Relaxed structures from a DFT study of atomic O adsorbed on bare Nb(110)

They can include metastable forms and reference structures, such as a clean host or a free molecule. Learned potentials proposed many of the starting structures, and made any amorphous part.

A slab (Nb64O), relaxed in rev-vdW-DF2 with the first 32 atoms held:
65
Lattice="11.4062 0 0 -3.8021 10.7539 0 0 0 23.9904" pbc="T T F"
Nb 0.951 1.345 4.998
Nb 3.803 1.345 4.998
Nb 6.653 1.345 4.998
Nb 9.505 1.345 4.998
Nb 0 4.032 4.998
Nb 2.852 4.032 4.998
Nb 5.703 4.032 4.998
Nb 8.555 4.032 4.998
Nb -0.951 6.721 4.998
Nb 1.901 6.721 4.998
Nb 4.753 6.721 4.998
Nb 7.604 6.721 4.998
Nb -1.901 9.409 4.998
Nb 0.951 9.409 4.998
Nb 3.803 9.409 4.998
Nb 6.653 9.409 4.998
Nb 0 0 7.326
Nb 2.852 0 7.326
Nb 5.703 0 7.326
Nb 8.555 0 7.326
Nb -0.951 2.688 7.326
Nb 1.901 2.688 7.326
Nb 4.753 2.688 7.326
Nb 7.604 2.688 7.326
Nb -1.901 5.377 7.326
Nb 0.951 5.377 7.326
Nb 3.803 5.377 7.326
Nb 6.653 5.377 7.326
Nb -2.852 8.066 7.326
Nb 0 8.066 7.326
Nb 2.852 8.066 7.326
Nb 5.703 8.066 7.326
Nb 0.003 4.03 9.647
Nb 0.946 1.345 9.651
Nb 9.506 1.339 9.666
Nb 3.776 1.363 9.676
Nb 6.627 1.354 9.699
Nb 2.849 4.036 9.65
Nb 5.703 4.035 9.66
Nb 8.564 4.017 9.65
Nb -0.934 6.718 9.65
Nb 1.905 6.722 9.665
Nb 4.756 6.721 9.684
Nb 7.616 6.712 9.653
Nb -1.904 9.408 9.659
Nb 0.931 9.431 9.699
Nb 3.789 9.42 9.692
Nb 6.655 9.406 9.684
Nb 2.743 0.045 11.936
Nb 1.841 2.731 11.915
Nb 7.597 2.691 11.869
Nb 10.445 2.66 11.885
Nb 4.673 2.775 11.936
Nb 3.825 5.337 11.917
Nb -1.868 5.353 11.886
Nb 0.973 5.397 11.885
Nb 6.694 5.355 11.9
Nb -2.818 8.035 11.901
Nb 5.809 7.991 11.879
Nb -0.007 8.071 11.869
Nb -3.757 10.746 11.918
Nb 5.527 0.124 11.995
Nb 2.873 8.14 11.976
Nb 4.69 10.709 11.982
O 3.209 9.827 13.063

A slab (Nb64O), relaxed in vdW-DF2 with the first 32 atoms held:
65
Lattice="11.7131 0 0 -3.9044 11.0433 0 0 0 24.636" pbc="T T F"
Nb 0.976 1.381 5.133
Nb 3.905 1.381 5.133
Nb 6.832 1.381 5.133
Nb 9.761 1.381 5.133
Nb 0 4.141 5.133
Nb 2.929 4.141 5.133
Nb 5.856 4.141 5.133
Nb 8.785 4.141 5.133
Nb -0.976 6.902 5.133
Nb 1.952 6.902 5.133
Nb 4.881 6.902 5.133
Nb 7.809 6.902 5.133
Nb -1.952 9.662 5.133
Nb 0.976 9.662 5.133
Nb 3.905 9.662 5.133
Nb 6.832 9.662 5.133
Nb 0 0 7.523
Nb 2.929 0 7.523
Nb 5.856 0 7.523
Nb 8.785 0 7.523
Nb -0.976 2.76 7.523
Nb 1.952 2.76 7.523
Nb 4.881 2.76 7.523
Nb 7.809 2.76 7.523
Nb -1.952 5.521 7.523
Nb 0.976 5.521 7.523
Nb 3.905 5.521 7.523
Nb 6.832 5.521 7.523
Nb -2.929 8.283 7.523
Nb 0 8.283 7.523
Nb 2.929 8.283 7.523
Nb 5.856 8.283 7.523
Nb 0.968 1.382 9.907
Nb 3.876 1.4 9.934
Nb 9.762 1.376 9.922
Nb 0.003 4.138 9.904
Nb 2.924 4.147 9.906
Nb 5.856 4.145 9.915
Nb 8.794 4.126 9.906
Nb -0.959 6.898 9.906
Nb 1.956 6.903 9.921
Nb 4.882 6.902 9.938
Nb 7.821 6.893 9.909
Nb -1.957 9.662 9.914
Nb 3.893 9.672 9.942
Nb 6.833 9.662 9.938
Nb 6.805 1.389 9.959
Nb 0.957 9.686 9.959
Nb 2.81 0.045 12.246
Nb 10.723 2.725 12.193
Nb 1.887 2.807 12.221
Nb 7.8 2.766 12.174
Nb 4.798 2.856 12.246
Nb -1.918 5.497 12.194
Nb 1.005 5.548 12.193
Nb 3.925 5.495 12.227
Nb 6.876 5.5 12.207
Nb -2.894 8.249 12.208
Nb 5.968 8.205 12.183
Nb -0.01 8.288 12.174
Nb -3.873 11.034 12.228
Nb 5.648 0.148 12.306
Nb 2.953 8.363 12.286
Nb 4.813 10.994 12.292
O 3.264 10.113 13.358

A slab (Nb64O), relaxed in RPBE with the first 32 atoms held:
65
Lattice="11.5317 0 0 -3.8439 10.8722 0 0 0 24.2544" pbc="T T F"
Nb 0.961 1.359 5.053
Nb 3.844 1.359 5.053
Nb 6.727 1.359 5.053
Nb 9.61 1.359 5.053
Nb 0 4.077 5.053
Nb 2.883 4.077 5.053
Nb 5.766 4.077 5.053
Nb 8.649 4.077 5.053
Nb -0.961 6.795 5.053
Nb 1.922 6.795 5.053
Nb 4.805 6.795 5.053
Nb 7.688 6.795 5.053
Nb -1.922 9.513 5.053
Nb 0.961 9.513 5.053
Nb 3.844 9.513 5.053
Nb 6.727 9.513 5.053
Nb 0 0 7.407
Nb 2.883 0 7.407
Nb 5.766 0 7.407
Nb 8.649 0 7.407
Nb -0.961 2.717 7.407
Nb 1.922 2.717 7.407
Nb 4.805 2.717 7.407
Nb 7.688 2.717 7.407
Nb -1.922 5.436 7.407
Nb 0.961 5.436 7.407
Nb 3.844 5.436 7.407
Nb 6.727 5.436 7.407
Nb -2.883 8.155 7.407
Nb 0 8.155 7.407
Nb 2.883 8.155 7.407
Nb 5.766 8.155 7.407
Nb 0.004 4.074 9.749
Nb 0.956 1.36 9.753
Nb 3.818 1.377 9.779
Nb 6.701 1.37 9.8
Nb 9.609 1.355 9.771
Nb 2.88 4.081 9.752
Nb 5.765 4.08 9.761
Nb 8.659 4.062 9.751
Nb -0.944 6.791 9.751
Nb 1.925 6.797 9.77
Nb 4.808 6.795 9.786
Nb 7.7 6.786 9.755
Nb -1.926 9.513 9.761
Nb 0.941 9.534 9.8
Nb 3.83 9.524 9.793
Nb 6.728 9.51 9.786
Nb 2.772 0.046 12.049
Nb 7.679 2.725 11.978
Nb 10.56 2.687 11.997
Nb 1.863 2.76 12.026
Nb 4.725 2.806 12.049
Nb -1.885 5.41 11.999
Nb 3.868 5.397 12.028
Nb 6.768 5.415 12.013
Nb 0.986 5.458 11.997
Nb -2.85 8.123 12.014
Nb 5.88 8.074 11.987
Nb -0.012 8.16 11.978
Nb -3.8 10.863 12.029
Nb 5.584 0.129 12.112
Nb 2.903 8.245 12.096
Nb 4.726 10.823 12.102
O 3.233 9.944 13.194
